Relaxed structures: amorphous SiO2/HfO2 with an oxide layer of 50% Bi and 50% Ta

Each slab has the added oxide between SiO2 below and HfO2 above. Learned potentials melted, quenched and relaxed it. DFT then relaxed only its middle, for up to 12 steps.

A slab (Bi4Hf24O112Si24Ta4), relaxed in r2SCAN:
168
Lattice="10.5 0 0 0 10.5 0 0 0 30" pbc="T T F"
O 8.393 4.509 5.289
O 8.244 7.063 5.279
O 7.973 9.884 5.364
O 0.347 5.81 5.5
O 7.394 2.097 5.631
O 5.726 4.216 5.764
O 3.001 4.612 5.793
Si 9.213 5.822 5.815
O 9.852 1.128 5.967
Si 8.248 0.815 6.14
Si 7.237 3.66 6.068
Si 8.273 8.459 6.121
O 0.649 3.451 6.211
Si 1.443 4.853 6.304
O 4.195 2.248 6.4
Si 4.308 3.884 6.487
O 9.821 8.393 6.557
Si 0.405 1.994 6.848
O 1.873 1.411 7.098
O 9.158 5.789 7.442
O 1.326 9.439 7.367
Si 3.43 1.327 7.488
O 7.431 8.527 7.536
O 3.8 10.243 7.592
O 7.784 0.582 7.694
O 7.485 3.846 7.681
O 1.698 5.361 7.834
Si 0.031 8.687 7.96
O 4.382 4.26 8.091
O 10.147 2.132 8.243
O 3.086 7.684 8.155
Si 2.68 9.255 8.215
Si 8.338 4.94 8.539
Si 7.905 9.722 8.574
Si 1.965 6.646 8.773
O 0.535 7.417 8.83
O 9.495 9.501 8.904
O 3.798 1.893 8.96
O 7.325 5.967 9.252
Si 4.518 3.269 9.385
O 9.158 4.1 9.612
Si 9.912 2.676 9.786
O 2.533 9.646 9.8
O 6.992 9.754 9.89
O 6.038 3.029 10.035
O 2.581 6.133 10.127
O 9.135 1.449 10.531
Si 6.854 6.428 10.695
O 5.766 7.624 10.721
O 4.023 3.888 10.844
O 0.546 3.146 10.903
O 0.485 10.172 11.241
Si 1.962 9.556 11.315
Si 5.566 3.773 11.438
Si 9.608 0.36 11.65
O 6.371 5.175 11.594
O 8.047 7.141 11.571
Si 2.393 6.495 11.679
Ta 6.715 9.016 11.672
O 1.858 8.025 11.814
O 8.428 9.801 11.995
Si 0.341 4.153 12.2
O 1.228 5.504 12.152
O 9.307 4.671 12.326
O 3.787 6.326 12.433
O 2.841 10.399 12.404
O 5.428 10.12 12.566
O 5.746 3.067 12.871
O 9.903 1.114 13.055
Hf 8.414 6.058 13.377
O 6.533 7.884 13.435
Si 4.039 10.173 13.501
O 0.802 3.498 13.634
O 8.115 2.752 14.062
Si 6.637 3.39 14.218
Si 8.901 1.373 14.288
O 6.934 5.006 14.306
Bi 4.487 6.767 14.315
O 3.83 8.768 14.275
O 7.854 0.181 14.514
O 8.89 7.733 14.524
O 10.169 5.764 14.634
O 3.957 0.824 14.689
O 2.727 5.331 14.943
Hf 7.251 8.888 15.053
Ta 1.161 4.53 15.246
O 5.921 2.789 15.524
Bi 1.679 0.834 15.635
O 9.811 1.402 15.637
Ta 9.803 7.083 16.215
O 1.52 2.901 16.284
O 6.053 7.666 16.258
O 6.115 10.204 16.399
O 0.577 8.505 16.541
Hf 4.907 1.443 16.683
O 8.375 5.932 16.669
O 8.481 8.771 16.728
O 0.653 5.662 16.808
Bi 8.872 0.368 17.342
O 2.996 0.981 17.32
Bi 6.525 5.418 17.394
O 0.518 0.409 17.86
Ta 6.041 8.803 17.877
O 4.869 3.014 18.007
O 10.325 3.68 18.337
O 4.407 8.234 18.433
O 2.085 7.134 18.474
O 9.94 7.192 18.549
O 5.296 0.279 18.569
Hf 1.29 2.282 18.633
O 6.831 7.138 18.64
Hf 0.847 8.794 18.576
O 2.334 4.118 18.846
Hf 0.864 5.533 18.907
O 7.488 9.5 19.079
O 7.94 1.822 19.193
O 7.7 4.814 19.154
Hf 4.085 3.622 19.732
Hf 9.031 3.379 19.849
O 2.786 1.901 19.934
Hf 8.36 6.647 19.889
O 2.423 9.25 19.906
Hf 3.757 0.165 19.997
Hf 6.748 0.536 20.05
O 4.597 5.6 20.04
Hf 3.423 7.256 20.007
O 10.242 9.416 20.111
O 0.16 2.151 20.346
O 5.274 1.974 20.449
O 9.888 5.279 20.419
O 1.751 6.23 20.736
O 5.213 9.387 20.741
O 7.097 6.496 21.461
O 9.375 7.47 21.644
O 8.848 3.316 21.862
O 3.786 3.868 21.99
O 6.417 0.486 22.099
O 9.124 0.59 22.128
O 6.314 3.933 22.109
O 3.853 7.337 22.114
Hf 10.211 9.398 22.064
O 3.803 0.488 22.15
O 1.032 3.96 22.333
Hf 0.362 5.957 22.316
Hf 5.293 2.214 22.486
Hf 5.399 5.748 22.516
Hf 10.461 2.159 22.593
O 1.104 0.301 22.658
Hf 5.2 9.427 22.829
O 1.125 7.905 22.863
Hf 7.975 7.169 23.188
O 5.999 7.696 23.318
Hf 7.886 3.861 23.511
O 9.278 5.593 23.523
Hf 2.579 3.963 23.636
O 8.714 9.069 23.626
Hf 7.753 0.548 23.664
Hf 2.679 0.684 23.797
Hf 2.82 7.31 23.773
O 3.926 2.284 24.026
O 6.647 2.3 23.994
O 6.848 5.535 24.013
O 4.005 5.576 24.035
O 9.122 2.217 24.146
O 1.55 5.719 24.077
O 1.449 2.293 24.198
O 3.38 9.265 24.221
O 6.137 10.104 24.404

A slab (Bi4Hf24O112Si24Ta4), relaxed in r2SCAN:
168
Lattice="10.5 0 0 0 10.5 0 0 0 30" pbc="T T F"
O 4.413 2.258 5.412
O 3.94 5.146 5.462
O 2.058 3.404 5.601
O 4.41 7.723 5.716
O 5.436 10.142 5.803
O 2.868 0.084 5.873
Si 3.628 3.621 5.946
O 1.858 6.798 5.871
O 9.622 7.086 5.92
O 0.536 1.276 6.109
O 7.02 7.79 6.078
Si 4.308 0.776 6.161
Si 3.434 6.524 6.198
O 0.703 9.109 6.29
O 10.113 3.799 6.442
Si 5.616 8.594 6.367
Si 0.883 2.815 6.53
Si 0.564 7.515 6.548
O 7.891 5.193 6.551
Si 1.424 10.497 6.609
Si 8.194 6.815 6.672
Si 8.693 3.921 7.215
O 8.135 2.381 7.263
O 3.928 3.719 7.535
O 4.317 1.161 7.752
O 3.536 6.479 7.808
O 1.507 2.741 8.046
O 5.439 8.671 7.984
O 0.491 7.145 8.144
O 1.609 0.13 8.231
O 6.822 0.281 8.28
O 8.406 7.182 8.252
Si 7.302 1.797 8.547
Si 4.563 2.6 8.489
O 6.127 2.892 8.587
O 8.848 4.271 8.776
Si 1.221 1.483 9.033
Si 6.03 9.64 9.134
Si 9.74 7.282 9.191
Si 3.642 6.326 9.382
O 10.213 1.469 9.611
O 5.251 6.237 9.698
O 4.186 2.702 10.033
O 3.004 4.949 9.963
O 7.839 1.869 10.074
O 9.887 8.642 10.077
O 7.037 8.845 10.141
O 4.811 10.095 10.131
O 2.859 7.451 10.215
Si 8.913 4.773 10.281
O 9.765 6.127 10.309
O 2.079 1.42 10.401
Si 9.275 2.05 10.812
O 7.426 5.043 10.806
Si 3.775 3.958 10.954
Si 6.021 5.76 11.038
O 9.651 3.617 11.093
O 5.059 4.628 11.722
Si 6.969 8.461 11.726
Si 10.043 8.554 11.713
Si 4.466 9.953 11.734
Si 2.467 7.551 11.816
Si 2.519 1.722 11.928
O 6.221 7.042 11.982
O 0.845 7.616 11.974
O 2.893 3.305 12.113
O 8.496 8.248 12.242
O 3.317 8.908 12.171
O 3.884 0.877 12.264
O 9.129 1.477 12.288
O 5.952 9.581 12.401
O 10.438 9.819 12.587
O 2.923 6.301 12.695
O 1.302 1.591 12.927
Bi 6.918 1.751 13.707
Ta 10.345 0.734 13.842
Bi 3.711 5.12 14.278
O 8.568 0.673 14.627
O 7.766 3.37 14.619
O 4.821 6.716 14.883
O 1.051 10.319 15.039
O 5.11 2.082 15.099
O 0.252 2.161 15.389
Bi 8.778 2.623 16.328
O 3.155 5.33 16.442
Bi 8.092 6.377 16.51
Ta 1.35 0.968 16.558
O 3.127 0.037 16.691
O 6.141 0.27 16.686
Ta 4.623 1.402 16.749
O 2.748 2.496 16.777
O 9.458 4.62 16.815
O 6.351 5.221 16.872
Hf 4.806 6.662 16.864
O 6.43 7.918 17.024
O 10.186 0.159 17.203
O 5.113 2.752 18.099
Hf 2.614 4.185 18.069
O 4.061 8.025 18.239
O 0.813 3.132 18.32
Hf 6.586 9.555 18.252
O 8.512 8.524 18.376
O 1.526 0.675 18.599
O 8.136 5.916 18.645
O 1.06 8.647 18.642
O 4.711 0.222 18.746
O 8.076 3.31 18.661
O 4.512 5.461 18.687
O 1.171 5.636 18.653
O 8.12 0.408 18.769
Hf 6.369 4.479 18.915
Hf 9.882 4.507 18.93
Hf 2.924 9.665 18.939
Ta 9.899 9.769 18.913
O 2.99 3.048 19.801
O 6.311 8.283 19.909
Hf 4.713 1.762 20.134
Hf 1.214 2.007 20.111
Hf 4.488 7.015 20.135
Hf 1.167 7.106 20.138
Hf 8.048 1.893 20.168
Hf 8.115 7.291 20.165
O 10.028 0.507 20.448
O 9.904 3.045 20.397
O 6.279 3.092 20.395
O 9.865 8.364 20.431
O 6.383 5.804 20.55
O 2.901 8.355 20.456
O 2.923 0.571 20.62
O 9.874 5.83 20.563
O 6.406 0.607 20.656
O 2.846 5.872 20.664
O 4.642 1.72 22.25
O 8.143 1.719 22.25
O 1.141 1.722 22.252
O 1.141 6.972 22.259
O 4.641 6.97 22.254
O 8.146 6.969 22.257
O 8.145 4.444 22.45
O 1.144 9.695 22.449
O 4.644 9.694 22.447
O 8.147 9.693 22.449
O 1.143 4.447 22.452
O 4.642 4.446 22.45
Hf 2.894 0.309 22.735
Hf 6.396 0.307 22.734
Hf 9.895 0.309 22.736
Hf 2.893 5.561 22.742
Hf 6.394 5.558 22.741
Hf 9.894 5.56 22.744
Hf 1.143 2.973 23.838
Hf 4.643 2.97 23.835
Hf 8.144 2.97 23.836
Hf 1.144 8.225 23.842
Hf 4.644 8.223 23.838
Hf 8.146 8.223 23.84
O 2.896 1.678 24.205
O 6.394 1.678 24.203
O 9.891 1.677 24.209
O 2.899 6.929 24.214
O 6.391 6.93 24.209
O 9.892 6.927 24.218
O 2.892 4.119 24.265
O 6.394 4.119 24.263
O 9.894 4.118 24.266
O 2.893 9.371 24.262
O 6.395 9.371 24.261
O 9.896 9.369 24.265

A slab (Bi4Hf24O112Si24Ta4), relaxed in r2SCAN:
168
Lattice="10.5 0 0 0 10.5 0 0 0 30" pbc="T T F"
O 0.461 9.756 5.314
O 0.655 1.933 5.42
O 9.621 7.134 5.51
O 3.019 0.403 5.747
O 9.746 4.379 5.814
Si 1.363 0.512 5.924
Si 9.87 8.713 6.008
O 8.379 9.39 5.998
Si 10.28 2.947 6.405
O 5.738 10.232 6.427
Si 9.252 5.818 6.457
Si 4.124 10.233 6.805
O 8.962 2.128 6.943
O 7.651 5.815 6.863
O 4.944 6.432 6.941
O 3.642 8.702 6.865
Si 7.14 9.61 7.055
O 2.16 6.698 7.404
O 1.25 0.537 7.54
O 0.056 8.493 7.461
Si 3.674 7.267 7.576
O 0.745 3.134 7.72
Si 6.43 6.566 7.655
O 6.796 8.162 7.718
O 10.139 5.967 7.814
Si 0.728 7.141 8.056
O 7.773 0.113 8.168
O 4.055 0.388 8.298
Si 8.644 1.46 8.395
Si 0.999 1.764 8.577
O 10.069 1.309 9.193
O 6.143 5.999 9.177
O 3.961 7.389 9.171
O 7.786 2.369 9.406
O 2.304 1.826 9.561
O 0.82 7.435 9.601
Si 3.303 0.513 9.748
Si 5.222 7.039 10.13
O 2.228 9.931 10.349
O 5.806 8.457 10.695
O 4.557 0.403 10.797
Si 8.231 2.635 10.946
O 9.339 3.83 10.932
O 1.769 5.653 11.136
Si 0.651 6.872 11.067
O 4.771 6.233 11.508
O 9.74 6.245 11.52
Si 5.628 9.892 11.509
O 7.103 0.011 11.558
O 9.066 1.456 11.722
O 6.866 3.052 11.697
Si 2.06 9.291 11.839
O 0.871 8.187 11.98
O 3.381 8.336 11.953
Si 9.648 4.768 12.193
Si 2.034 4.872 12.544
Si 8.302 0.332 12.608
O 3.04 3.619 12.645
Si 3.914 7.027 12.682
O 0.543 4.447 13.016
O 9.051 9.457 13.031
Bi 6.327 4.444 13.11
O 5.296 9.817 13.1
O 1.923 10.261 13.081
O 8.53 4.553 13.344
O 2.768 6.102 13.366
O 7.988 1.093 14.027
O 4.803 7.446 13.958
O 5.184 2.961 14.081
Si 3.586 3.085 14.134
O 10.05 6.909 14.259
Si 5.066 9.01 14.471
O 2.842 1.733 14.617
Ta 9.931 8.726 14.608
O 10.478 0.284 14.92
Ta 2.013 0.041 15.106
O 7.228 6.154 15.118
O 3.033 4.192 15.204
O 3.722 9.539 15.214
Bi 9.371 5.268 15.433
O 1.27 8.663 15.405
Ta 9.071 1.635 15.517
O 6.271 8.918 15.508
O 10.475 2.906 15.656
O 8.695 8.604 15.91
O 7.7 3.046 16.059
Bi 2.886 7.025 16.178
Ta 7.043 7.366 16.477
Bi 1.847 3.374 16.756
O 1.889 0.59 16.88
O 1.457 5.585 16.906
O 5.194 6.892 16.882
O 8.663 0.695 16.99
O 8.681 6.372 17.136
O 5.542 4.311 17.241
Si 6.799 3.348 17.386
O 6.528 2.041 18.397
O 7.712 4.133 18.501
O 3.193 7.098 18.501
O 3.302 4.577 18.707
Hf 4.998 5.766 18.659
O 6.956 7.005 18.663
O 0.038 9.771 18.725
O 3.577 9.797 18.717
O 0.051 1.776 18.806
O 3.508 1.83 18.798
O 10.468 4.5 18.758
O 6.939 9.908 18.779
O 0 7.032 18.938
Hf 8.886 0.384 18.979
Hf 1.773 0.478 19.003
Hf 1.605 5.729 19.139
Hf 8.845 5.783 19.112
Hf 5.184 0.471 19.154
O 5.371 4.284 20.154
Hf 3.486 8.381 20.238
Hf 6.949 8.397 20.25
Hf 10.476 3.128 20.297
Hf 3.506 3.181 20.266
Hf 7.057 3.164 20.303
Hf 0.019 8.447 20.314
O 5.103 6.968 20.513
O 1.778 9.529 20.498
O 8.732 9.474 20.48
O 8.616 1.705 20.58
O 1.709 4.254 20.58
O 5.221 9.525 20.613
O 1.766 1.735 20.717
O 5.293 1.755 20.741
O 8.737 4.302 20.689
O 8.625 7.004 20.74
O 1.811 7 20.752
O 3.471 2.873 22.389
O 6.972 2.874 22.39
O 10.473 2.871 22.392
O 3.474 8.123 22.387
O 6.976 8.124 22.386
O 10.476 8.124 22.386
O 3.473 0.346 22.582
O 6.975 0.348 22.584
O 10.473 0.344 22.586
O 3.474 5.596 22.585
O 6.971 5.596 22.584
O 10.47 5.596 22.586
Hf 1.722 1.46 22.874
Hf 5.224 1.46 22.871
Hf 8.725 1.461 22.875
Hf 1.722 6.71 22.87
Hf 5.223 6.711 22.871
Hf 8.721 6.71 22.872
Hf 3.472 4.123 23.974
Hf 6.97 4.123 23.974
Hf 10.472 4.124 23.976
Hf 3.473 9.374 23.972
Hf 6.974 9.374 23.972
Hf 10.473 9.371 23.973
O 1.723 2.828 24.346
O 5.222 2.827 24.344
O 8.724 2.829 24.347
O 1.722 8.078 24.341
O 5.225 8.079 24.342
O 8.723 8.079 24.343
O 1.724 0.019 24.399
O 5.222 0.02 24.396
O 8.722 0.02 24.401
O 1.722 5.269 24.397
O 5.222 5.27 24.399
O 8.719 5.269 24.4

A slab (Bi4Hf24O112Si24Ta4), relaxed in r2SCAN:
168
Lattice="10.5 0 0 0 10.5 0 0 0 30" pbc="T T F"
O 3.448 8.718 5.276
O 0.634 7.739 5.43
O 6.03 9.548 5.405
O 8.596 8.468 5.764
O 4.009 0.845 5.872
O 7.993 0.663 6.037
Si 2.166 7.961 6.001
Si 4.506 9.771 5.987
O 9.42 3.087 6.155
O 9.349 5.873 6.247
O 2.666 6.396 6.228
Si 7.485 9.611 6.178
O 3.148 3.468 6.339
Si 9.773 7.464 6.32
O 10.472 0.589 6.421
Si 9.185 1.55 6.715
Si 3.411 1.947 6.934
Si 2.521 4.906 6.935
Si 9.834 4.478 6.96
O 0.948 4.583 7.109
O 1.863 9.152 7.116
Si 1.078 0.036 7.477
O 2.069 1.305 7.592
O 4.611 9.432 7.584
O 7.209 9.273 7.741
O 10.144 7.732 7.896
O 4.399 2.02 8.232
O 8.902 1.745 8.315
O 3.348 5.159 8.293
O 9.188 4.302 8.449
Si 5.838 8.989 8.539
O 0.243 10.16 8.817
O 5.655 7.423 8.927
Si 10.111 8.69 9.203
Si 9.265 2.936 9.316
Si 4.318 2.117 9.897
Si 3.255 4.957 9.901
O 6.176 9.767 9.943
O 0.19 2.583 10.007
O 8.669 8.755 9.953
O 7.047 5.507 10.073
O 3.324 3.381 10.225
O 0.666 8 10.202
Si 5.88 6.591 10.295
O 1.764 5.389 10.392
O 3.647 0.726 10.498
O 8.282 3.251 10.54
O 4.448 5.852 10.607
O 5.656 2.428 10.724
Si 7.336 9.056 10.86
O 9.539 5.574 11.041
Si 8.091 4.791 11.081
O 6.556 7.68 11.357
Si 0.59 5.414 11.498
Si 0.383 2.336 11.602
Si 2.821 0.308 11.828
Si 0.989 8.309 11.75
O 2.333 9.235 11.799
O 1.638 1.411 11.914
O 7.833 9.994 12.089
O 9.649 1.437 12.217
O 0.57 3.883 12.221
O 10.322 9.243 12.347
O 0.977 6.769 12.401
O 7.466 4.565 12.533
Bi 6.443 2.695 12.721
Si 9.281 10.411 12.752
O 3.612 0.493 13.235
O 5.01 3.845 13.699
O 9.234 10.459 14.343
Si 2.969 0.869 14.717
O 1.436 0.413 14.854
O 3.085 2.48 14.932
Bi 1.198 4.315 14.951
O 6.392 9.811 15.348
O 5.869 2.025 15.417
Bi 6.061 7.709 15.418
Ta 4.504 3.742 15.524
O 4.479 5.672 15.512
O 0.124 2.705 15.615
Ta 10.2 0.895 15.748
O 3.953 0.182 15.813
O 7.416 4.29 15.92
Si 5.559 0.494 16.009
O 0.035 5.635 16.081
O 7.864 7.224 16.168
O 8.401 1.458 16.378
O 2.691 4.303 16.502
Hf 8.737 5.595 16.826
Bi 3.108 6.391 17.028
Ta 7.316 2.778 17.077
O 5.332 3.631 17.295
O 0.121 0.186 17.358
O 5.107 7.44 17.408
O 5.918 0.74 17.565
O 8.925 3.763 17.796
O 8.96 6.139 18.81
O 3.815 5.631 18.892
O 6.876 2.628 19.028
O 1.357 2.169 19.136
O 1.049 5.598 19.143
O 4.022 9.096 19.127
O 6.324 5.725 19.22
O 1.279 8.944 19.208
O 6.471 8.976 19.247
O 9.263 9.058 19.185
O 9.396 1.924 19.32
O 4.218 2.084 19.289
Hf 10.466 3.672 19.31
Hf 10.481 0.232 19.436
Hf 5.17 0.266 19.419
Hf 5.179 3.901 19.407
Ta 5.253 7.45 19.408
Hf 10.407 7.397 19.59
Hf 2.479 5.565 20.641
Hf 7.803 5.657 20.643
Hf 2.658 2.106 20.662
Hf 7.952 2.128 20.71
O 9.014 3.997 20.709
Hf 2.625 9.089 20.678
Hf 7.905 9.109 20.702
O 3.713 3.954 20.844
O 3.809 7.279 20.761
O 3.717 0.31 20.928
O 8.992 0.285 21.011
O 6.479 0.478 20.978
O 1.233 0.334 21.088
O 1.19 3.857 21.102
O 6.457 3.896 21.128
O 9.018 7.325 21.066
O 6.44 7.359 21.107
O 1.252 7.307 21.165
O 2.351 2.122 22.792
O 7.601 2.112 22.793
O 2.354 5.611 22.786
O 7.603 5.614 22.79
O 2.353 9.114 22.791
O 7.604 9.108 22.792
O 5.076 2.112 22.985
O 10.324 2.117 22.983
O 5.078 5.612 22.983
O 10.327 5.614 22.979
O 5.078 9.111 22.983
O 10.329 9.117 22.985
Hf 0.942 0.367 23.275
Hf 6.192 0.361 23.276
Hf 0.945 3.865 23.273
Hf 6.193 3.863 23.275
Hf 0.945 7.363 23.27
Hf 6.196 7.361 23.276
Hf 3.608 2.113 24.374
Hf 8.858 2.114 24.376
Hf 3.609 5.611 24.371
Hf 8.861 5.612 24.373
Hf 3.609 9.11 24.373
Hf 8.859 9.112 24.374
O 2.315 0.369 24.745
O 7.565 0.362 24.745
O 2.316 3.869 24.748
O 7.567 3.866 24.745
O 2.317 7.362 24.742
O 7.568 7.363 24.749
O 4.755 0.36 24.798
O 10.006 0.365 24.801
O 4.758 3.862 24.799
O 10.009 3.864 24.798
O 4.758 7.361 24.799
O 10.009 7.362 24.795

A slab (Bi4Hf24O112Si24Ta4), relaxed in r2SCAN:
168
Lattice="10.5 0 0 0 10.5 0 0 0 30" pbc="T T F"
O 6.463 9.793 5.422
O 0.962 0.732 5.476
O 8.982 10.395 5.483
O 3.79 0.089 5.704
O 9.45 2.54 5.724
O 8.366 7.775 5.66
O 7.145 3.904 5.803
O 9.337 5.275 6.033
Si 7.912 9.303 6.001
Si 9.97 1.032 6.083
O 4.889 5.607 6.106
O 4.597 8.189 6.151
Si 2.286 0.317 6.34
O 4.737 3.018 6.346
Si 5.062 9.721 6.26
Si 8.681 3.822 6.371
Si 5.747 4.28 6.538
Si 9.066 6.73 6.715
Si 4.341 6.861 7.011
O 0.046 7.358 7.045
O 1.889 9.407 7.052
O 2.49 1.681 7.213
O 2.732 6.909 7.357
Si 3.699 2.698 7.536
Si 1.471 7.931 7.609
O 7.829 9.237 7.635
O 9.979 0.842 7.699
O 5.452 10.163 7.8
O 8.748 3.639 7.991
O 8.011 6.479 7.975
O 3.157 4.156 8.076
O 6.177 4.528 8.089
O 5.326 6.929 8.321
O 0.675 4.201 8.715
Si 6.609 5.971 8.695
Si 6.807 9.943 8.69
O 4.516 2.015 8.755
Si 9.766 3.554 9.238
O 1.268 8.019 9.162
Si 9.667 0.619 9.267
O 8.036 0.334 9.433
Si 2.141 4.327 9.418
O 9.967 2.079 9.877
O 5.896 9.53 10.018
O 0.232 10.155 10.071
O 7.109 6.038 10.229
Si 4.189 2.432 10.312
O 2.663 3.056 10.309
Si 1.47 9.084 10.335
O 3.01 9.621 10.267
O 1.921 5.622 10.412
O 9.015 4.232 10.488
O 9.843 6.605 10.76
Si 4.519 9.956 10.846
O 5.187 3.519 10.984
Si 8.526 5.683 10.991
O 4.44 1.052 11.103
Si 0.876 6.486 11.401
O 1.302 8.087 11.608
O 4.72 9.3 12.303
Bi 8.034 1.71 12.533
O 8.14 5.564 12.548
Si 5.188 3.69 12.645
O 7.202 10.302 12.689
O 6.686 7.683 12.778
O 5.53 5.257 12.936
O 0.797 5.858 12.876
Si 6.143 9.167 13.105
O 3.811 3.126 13.224
O 6.38 2.738 13.28
Si 6.815 6.162 13.301
O 9.1 1.699 14.304
Bi 0.395 7.045 14.624
Bi 4.322 1.557 14.722
O 5.825 9.306 14.685
O 7.127 6.183 14.866
O 10.445 10.015 15.163
Si 9.341 0.704 15.548
O 2.163 6.372 15.508
O 2.371 1.32 15.734
O 2.803 9.169 15.712
O 4.529 3.237 15.883
O 7.913 0.12 16.024
O 9.699 5.85 15.962
Ta 1.427 10.324 16.405
Ta 6.353 9.622 16.494
Bi 2.712 3.875 16.568
Ta 7.939 6.254 16.588
O 5.262 0.668 16.798
O 10.204 1.31 16.793
Ta 3.035 7.524 16.799
O 7.623 8.088 16.809
O 4.875 8.258 16.997
O 1.061 8.352 17.179
O 6.868 4.965 17.297
O 3.842 5.56 17.265
O 1.436 0.17 18.3
O 3.705 3.014 18.523
O 6.265 2.889 18.644
Hf 5.282 4.68 18.612
O 8.826 6.462 18.599
O 6.46 9.868 18.554
O 1.046 3.21 18.653
O 3.156 7.468 18.674
O 9.02 3.084 18.822
O 0.872 6.36 18.829
O 9.329 10.006 18.801
Hf 5.082 1.274 18.862
Hf 10.298 1.425 18.93
Hf 10.273 8.142 18.883
O 3.869 10.102 18.925
O 5.888 6.615 18.992
Hf 10.27 4.736 19.245
Hf 5.026 8.398 19.217
Hf 7.575 2.953 20.231
Hf 2.441 3.111 20.216
O 1.192 8.51 20.233
Hf 7.798 10.006 20.228
Hf 7.502 6.538 20.296
Hf 2.32 6.553 20.313
Hf 2.391 10.194 20.252
O 6.504 1.14 20.369
O 6.507 4.7 20.365
O 3.721 4.96 20.387
O 1.216 1.377 20.464
O 9.038 8.18 20.634
O 6.534 8.391 20.624
O 9.028 1.289 20.67
O 3.789 1.455 20.654
O 1.194 4.748 20.697
O 8.981 4.886 20.757
O 3.729 8.293 20.822
O 2.628 3.071 22.385
O 7.881 3.083 22.364
O 2.63 6.569 22.378
O 7.883 6.581 22.361
O 2.627 10.081 22.378
O 7.88 10.087 22.364
O 5.153 3.081 22.567
O 10.406 3.081 22.577
O 5.154 6.579 22.558
O 10.409 6.584 22.569
O 5.151 10.083 22.562
O 10.405 10.083 22.573
Hf 4.033 1.331 22.864
Hf 9.29 1.333 22.856
Hf 4.036 4.829 22.863
Hf 9.291 4.833 22.852
Hf 4.037 8.329 22.855
Hf 9.293 8.333 22.853
Hf 6.625 3.083 23.949
Hf 6.624 6.582 23.944
Hf 6.621 10.084 23.947
Hf 1.371 3.078 23.969
Hf 1.373 6.578 23.962
Hf 1.373 10.079 23.965
O 2.664 1.323 24.342
O 7.912 1.337 24.321
O 2.663 4.828 24.337
O 7.913 4.837 24.316
O 2.664 8.324 24.326
O 7.912 8.334 24.314
O 0.221 1.33 24.393
O 5.473 1.333 24.383
O 0.22 4.833 24.389
O 5.473 4.836 24.383
O 0.222 8.331 24.39
O 5.473 8.333 24.377
